Relaxed structures from a DFT study of these cases:
- bis(ethylcyclopentadienyl)ruthenium adsorbed on a full inhibitor layer of trimethoxy(propyl)silane (bound by Si(nPr)(OMe)3 + H* → SiC5H13O2* + CH4O; 2.3 per nm²) on hydroxylated monoclinic ZrO2(-111), with 4.5 bridging OH per nm²
- the reaction O-H* + Ru(EtCp)2 → O-Ru(EtCp)* + EtCpH (Ru(EtCp)2 = bis(ethylcyclopentadienyl)ruthenium) at a full inhibitor layer of trimethoxy(propyl)silane (bound by Si(nPr)(OMe)3 + H* → SiC5H13O2* + CH4O; 2.3 per nm²) on hydroxylated monoclinic ZrO2(-111), with 4.5 bridging OH per nm²
- the reaction [C5H13O2Si]* + Ru(EtCp)2 → EtCp* + [C5H13O2Si]Ru(EtCp)* (Ru(EtCp)2 = bis(ethylcyclopentadienyl)ruthenium) at a full inhibitor layer of trimethoxy(propyl)silane (bound by Si(nPr)(OMe)3 + H* → SiC5H13O2* + CH4O; 2.3 per nm²) on hydroxylated monoclinic ZrO2(-111), with 4.5 bridging OH per nm²
- bis(ethylcyclopentadienyl)ruthenium adsorbed on a full inhibitor layer of trimethoxy(propyl)silane (bound by Si(nPr)(OMe)3 + H* → SiC5H13O2* + CH4O; 2.3 per nm²), less one molecule per cell, on hydroxylated monoclinic ZrO2(-111), with 4.5 bridging OH per nm²
- the reaction O-H* + Ru(EtCp)2 → O-Ru(EtCp)* + EtCpH (Ru(EtCp)2 = bis(ethylcyclopentadienyl)ruthenium) at a full inhibitor layer of trimethoxy(propyl)silane (bound by Si(nPr)(OMe)3 + H* → SiC5H13O2* + CH4O; 2.3 per nm²), less one molecule per cell, on hydroxylated monoclinic ZrO2(-111), with 4.5 bridging OH per nm²
- the reaction O-[C5H13O2Si]* + Ru(EtCp)2 → O-Ru(EtCp)* + [C5H13O2Si]EtCp* (Ru(EtCp)2 = bis(ethylcyclopentadienyl)ruthenium) at a full inhibitor layer of trimethoxy(propyl)silane (bound by Si(nPr)(OMe)3 + H* → SiC5H13O2* + CH4O; 2.3 per nm²), less one molecule per cell, on hydroxylated monoclinic ZrO2(-111), with 4.5 bridging OH per nm²

They can include metastable forms and reference structures, such as a clean host or a free molecule. Learned potentials proposed many of the starting structures, and made any amorphous part.

A slab (C24H54O82RuSi2Zr36), relaxed in r2SCAN+rVV10 with the first 45 atoms held:
199
Lattice="11.9703 0 0 -4.9808 11.1149 0 0 0 30" pbc="T T F"
H 0.136 2.003 6.001
H 6.455 5.707 6.001
H 0.808 9.414 6
H 7.439 2.711 6.131
H 1.79 6.416 6.131
H -3.862 10.115 6.135
O -0.314 2.757 6.399
O 6.005 6.461 6.4
O 0.357 10.167 6.4
O 7.946 3.331 6.665
O 2.297 7.037 6.664
O -3.355 10.739 6.665
O 10.665 0.424 7.316
O 5.014 4.129 7.315
O -0.636 7.834 7.316
O 4.149 0.677 7.63
O 8.146 0.699 7.563
Zr 9.684 2.355 7.648
O -1.501 4.382 7.631
O 2.496 4.404 7.561
Zr 4.033 6.059 7.648
O -3.155 8.109 7.562
O 4.819 8.087 7.63
Zr -1.617 9.764 7.648
Zr 3.741 2.632 8.046
Zr -1.91 6.337 8.046
Zr 4.411 10.042 8.046
Zr 6.226 0.108 8.101
Zr 0.575 3.813 8.1
Zr 6.894 7.518 8.101
O 1.751 2.014 8.175
O 8.07 5.719 8.178
O 2.42 9.424 8.178
Zr 0.501 0.4 8.405
Zr 6.821 4.106 8.405
Zr 1.17 7.811 8.405
O 5.89 2.14 8.743
O 0.24 5.845 8.743
O 6.559 9.55 8.743
O -0.659 2.231 9.026
O 5.661 5.936 9.027
O 0.01 9.641 9.027
O 8.57 3.07 9.241
O 2.919 6.775 9.241
O -2.731 10.48 9.241
O 3.79 2.99 9.978
O -1.867 6.683 9.992
O 4.451 10.411 10.001
O 6.675 0.165 10.322
O 1.011 3.878 10.302
O 7.349 7.577 10.32
O 0.251 0.316 10.542
O 6.574 4.017 10.532
O 0.928 7.741 10.54
Zr 5.567 2.022 10.853
Zr -0.109 5.739 10.864
Zr 6.2 9.453 10.88
O 4.256 0.472 11.121
Zr 6.066 6.015 11.116
O 4.92 7.878 11.081
Zr -0.262 2.319 11.167
O -1.388 4.163 11.154
Zr 0.408 9.737 11.155
Zr 8.621 3.503 11.28
Zr 2.966 7.25 11.262
Zr -2.685 10.952 11.262
O 9.744 1.722 11.373
O 4.088 5.451 11.369
O -1.577 9.152 11.37
Zr 2.777 3.881 11.542
Zr 8.461 0.156 11.635
Zr -2.853 7.568 11.584
O 1.796 1.868 11.901
O 8.146 5.514 11.924
O 2.481 9.284 11.94
O 7.306 1.975 12.056
O 1.636 5.686 12.057
O -4.007 9.397 12.082
O 4.57 3.037 12.393
O -1.049 6.731 12.44
O 5.244 10.384 12.485
O 6.114 6.435 13.123
O -0.305 2.582 13.222
O 0.391 10.023 13.197
O 3.242 7.261 13.434
O -2.39 11.024 13.489
O 8.936 3.511 13.591
O 2.478 3.768 13.642
O -3.175 7.447 13.672
O 8.199 0.091 13.799
Zr 7.85 5.44 14.049
Zr 1.485 1.748 14.052
Zr 2.155 9.13 14.06
O 5.634 1.477 14.284
Zr 4.525 3.314 14.349
Zr -3.661 9.435 14.321
O 6.523 3.929 14.431
O 0.032 5.187 14.445
Zr 2.045 5.709 14.359
Zr 7.603 2.045 14.465
Zr -1.094 6.984 14.455
O 6.344 8.866 14.494
O 0.269 0.142 14.579
Zr 5.051 7.23 14.601
O 0.959 7.56 14.578
Zr 5.206 10.621 14.565
Zr -0.613 11.047 14.688
Zr -1.237 3.623 14.779
O 4.133 5.363 14.995
O -1.576 9.053 14.978
O 3.303 1.79 15.133
O -2.359 5.455 15.111
O 3.936 8.993 15.111
O 9.943 1.565 15.403
O 0.616 2.836 15.623
O 6.798 6.482 15.683
O 1.207 10.227 15.68
H 1.723 10.971 16.03
H 1.139 3.56 16.052
H 7.339 7.208 16.058
O 7.314 1.953 16.345
O 1.874 5.085 16.34
O -3.593 8.832 16.312
O -1.054 7.53 16.732
O -1.354 10.547 16.73
H 2.729 5.06 16.781
Si -2.04 8.948 16.828
O 5.011 10.827 16.798
O 10.159 3.317 16.878
H 5.915 5.096 16.941
Si 10.176 1.471 17.125
H 0.589 0.979 17.165
H 3.934 3.234 17.301
H -1.759 5.3 17.346
H 0.601 6.455 17.304
H 4.87 0.858 17.525
H 4.135 9.12 17.529
H 5.921 9.165 17.618
H 7.389 0.065 17.75
C 0.002 7.286 17.672
C 5.003 9.751 17.73
C 3.936 0.342 17.774
C -1.595 4.339 17.833
C 5.735 4.489 17.815
H 0.638 8.173 17.754
H 3.139 1.081 17.853
C -0.079 1.352 17.947
C 4.721 3.502 17.996
Ru 6.611 2.558 18.118
H 0.281 2.365 18.155
H -0.576 4.302 18.235
H 8.528 2.651 18.385
C 7.719 0.59 18.633
C 8.844 1.582 18.64
H 7.855 7.72 18.603
H 9.662 4.252 18.656
H -0.412 7.038 18.652
C -2.318 8.898 18.71
H 4.938 10.126 18.75
H -0.904 10.937 18.72
H -2.673 6.764 18.829
H -4.683 10.567 18.904
C 6.539 4.482 19.002
H -2.848 9.808 19.004
C -3.162 7.695 19.141
C 0.094 0.482 19.205
H 7.411 5.103 19.158
C 4.89 2.928 19.314
H -1.387 8.908 19.292
H 2.173 0.982 19.626
H 11.145 0.435 19.792
H 4.273 2.158 19.752
C 7.603 0.045 19.897
C 5.989 3.561 19.958
C 1.207 0.968 20.13
C 9.246 1.615 20.075
H -0.946 2.787 20.068
H 1.967 10.339 20.159
H 1.013 1.985 20.481
C -3.421 7.652 20.643
C 10.137 2.644 20.688
H 9.619 3.615 20.663
C 8.511 0.688 20.774
H 7.929 6.798 20.929
H 1.304 0.326 21.009
H 8.035 8.56 20.971
H -2.483 7.586 21.202
H 7.512 3.183 21.398
C 6.436 3.374 21.374
H 5.815 1.31 21.581
H 8.584 0.505 21.838
H 6.285 4.321 21.906
C 5.702 2.26 22.108
C 10.544 2.347 22.124
H 11.042 1.378 22.198
H 4.635 2.478 22.191
H -0.739 3.109 22.494
H 9.678 2.33 22.789
H 6.097 2.135 23.117

A slab (C24H54O82RuSi2Zr36), relaxed in r2SCAN+rVV10 with the first 45 atoms held:
199
Lattice="11.9703 0 0 -4.9808 11.1149 0 0 0 30" pbc="T T F"
H 0.136 2.003 6.001
H 6.455 5.707 6.001
H 0.808 9.414 6
H 7.439 2.711 6.131
H 1.79 6.416 6.131
H -3.862 10.115 6.135
O -0.314 2.757 6.399
O 6.005 6.461 6.4
O 0.357 10.167 6.4
O 7.946 3.331 6.665
O 2.297 7.037 6.664
O -3.355 10.739 6.665
O 10.665 0.424 7.316
O 5.014 4.129 7.315
O -0.636 7.834 7.316
O 4.149 0.677 7.63
O 8.146 0.699 7.563
Zr 9.684 2.355 7.648
O -1.501 4.382 7.631
O 2.496 4.404 7.561
Zr 4.033 6.059 7.648
O -3.155 8.109 7.562
O 4.819 8.087 7.63
Zr -1.617 9.764 7.648
Zr 3.741 2.632 8.046
Zr -1.91 6.337 8.046
Zr 4.411 10.042 8.046
Zr 6.226 0.108 8.101
Zr 0.575 3.813 8.1
Zr 6.894 7.518 8.101
O 1.751 2.014 8.175
O 8.07 5.719 8.178
O 2.42 9.424 8.178
Zr 0.501 0.4 8.405
Zr 6.821 4.106 8.405
Zr 1.17 7.811 8.405
O 5.89 2.14 8.743
O 0.24 5.845 8.743
O 6.559 9.55 8.743
O -0.659 2.231 9.026
O 5.661 5.936 9.027
O 0.01 9.641 9.027
O 8.57 3.07 9.241
O 2.919 6.775 9.241
O -2.731 10.48 9.241
O 3.79 2.99 9.978
O -1.867 6.683 9.992
O 4.452 10.412 10.001
O 6.675 0.164 10.322
O 1.011 3.878 10.302
O 7.349 7.577 10.321
O 0.251 0.316 10.542
O 6.574 4.017 10.532
O 0.928 7.741 10.54
Zr 5.566 2.022 10.853
Zr -0.109 5.739 10.865
Zr 6.2 9.453 10.88
O 4.256 0.471 11.122
Zr 6.066 6.016 11.116
O 4.92 7.877 11.081
Zr -0.262 2.319 11.167
O -1.388 4.163 11.154
Zr 0.408 9.737 11.156
Zr 8.621 3.503 11.28
Zr 2.966 7.249 11.262
Zr -2.685 10.951 11.262
O 9.744 1.722 11.374
O 4.089 5.451 11.37
O -1.577 9.152 11.37
Zr 2.776 3.881 11.542
Zr 8.461 0.155 11.634
Zr -2.853 7.568 11.586
O 1.796 1.868 11.901
O 8.146 5.515 11.925
O 2.481 9.284 11.94
O 7.306 1.975 12.055
O 1.636 5.686 12.057
O -4.007 9.397 12.082
O 4.569 3.035 12.393
O -1.049 6.731 12.44
O 5.244 10.383 12.485
O 6.115 6.436 13.123
O -0.305 2.582 13.223
O 0.391 10.023 13.197
O 3.242 7.261 13.434
O -2.39 11.024 13.49
O 8.937 3.512 13.59
O 2.477 3.768 13.642
O -3.175 7.447 13.675
O 8.199 0.092 13.798
Zr 1.486 1.748 14.052
Zr 7.849 5.439 14.05
Zr 2.155 9.13 14.059
O 5.634 1.478 14.287
Zr 4.524 3.314 14.349
Zr -3.662 9.436 14.323
O 6.522 3.929 14.428
O 0.032 5.187 14.446
Zr 2.045 5.709 14.359
Zr 7.604 2.046 14.462
Zr -1.095 6.983 14.456
O 6.344 8.867 14.497
O 0.268 0.143 14.578
Zr 5.051 7.231 14.6
O 0.959 7.56 14.579
Zr 5.206 10.621 14.567
Zr -0.613 11.048 14.69
Zr -1.236 3.622 14.78
O 4.132 5.363 14.994
O -1.576 9.054 14.981
O 3.303 1.791 15.136
O -2.359 5.455 15.113
O 3.936 8.994 15.11
O 9.943 1.565 15.403
O 0.615 2.835 15.625
O 6.795 6.479 15.686
O 1.21 10.229 15.679
H 1.729 10.97 16.029
H 1.138 3.558 16.053
H 7.335 7.205 16.062
O 7.319 1.961 16.341
O 1.875 5.086 16.34
O -3.592 8.839 16.314
O -1.053 7.53 16.731
O -1.344 10.548 16.732
H 2.731 5.056 16.778
Si -2.037 8.95 16.826
O 5.002 10.828 16.798
O 10.159 3.317 16.879
H 5.845 5.085 16.926
Si 10.173 1.471 17.125
H 0.589 0.985 17.164
H 0.602 6.455 17.303
H 3.913 3.192 17.353
H -1.774 5.298 17.352
H 4.882 0.861 17.52
H 4.122 9.121 17.524
H 5.908 9.168 17.626
C -0.001 7.281 17.675
C 4.988 9.753 17.732
H 7.378 0.075 17.761
C 3.956 0.334 17.78
C -1.59 4.338 17.833
C 5.699 4.485 17.81
H 0.631 8.17 17.768
H 3.156 1.067 17.881
C -0.082 1.35 17.947
C 4.709 3.482 18.03
Ru 6.619 2.57 18.116
H 0.274 2.362 18.163
H -0.564 4.312 18.216
H 8.534 2.657 18.39
C 7.712 0.603 18.642
C 8.844 1.586 18.645
H 7.854 7.728 18.59
H 9.684 4.24 18.669
H -0.419 7.024 18.65
C -2.315 8.9 18.709
H -0.864 10.921 18.718
H -2.679 6.769 18.836
H 4.914 10.129 18.75
H -4.685 10.558 18.89
C 6.537 4.507 18.973
H -2.84 9.814 19.001
H 7.403 5.144 19.099
C -3.168 7.703 19.138
C 0.092 0.471 19.199
C 4.926 2.923 19.347
H -1.386 8.904 19.292
H 2.168 0.982 19.616
H 11.143 0.419 19.787
H 4.339 2.146 19.816
C 7.593 0.063 19.909
C 6.037 3.579 19.95
C 1.206 0.952 20.125
C 9.247 1.621 20.08
H -0.932 2.77 20.068
H 1.948 10.364 20.175
H 1.006 1.962 20.492
C 8.528 7.671 20.637
C 10.151 2.64 20.69
H 9.646 3.617 20.662
C 8.507 0.7 20.783
H 7.914 6.811 20.924
H 1.313 0.297 20.994
H 7.999 8.575 20.952
H -2.51 7.621 21.206
C 6.503 3.418 21.357
H 7.574 3.63 21.418
H 6.374 2.379 21.67
H 8.581 0.52 21.846
H 5.874 5.394 22.013
C 10.556 2.34 22.126
H 11.035 1.362 22.202
H 4.673 4.133 22.285
C 5.742 4.35 22.305
H -0.711 3.09 22.491
H 9.691 2.343 22.792
H 6.095 4.236 23.332
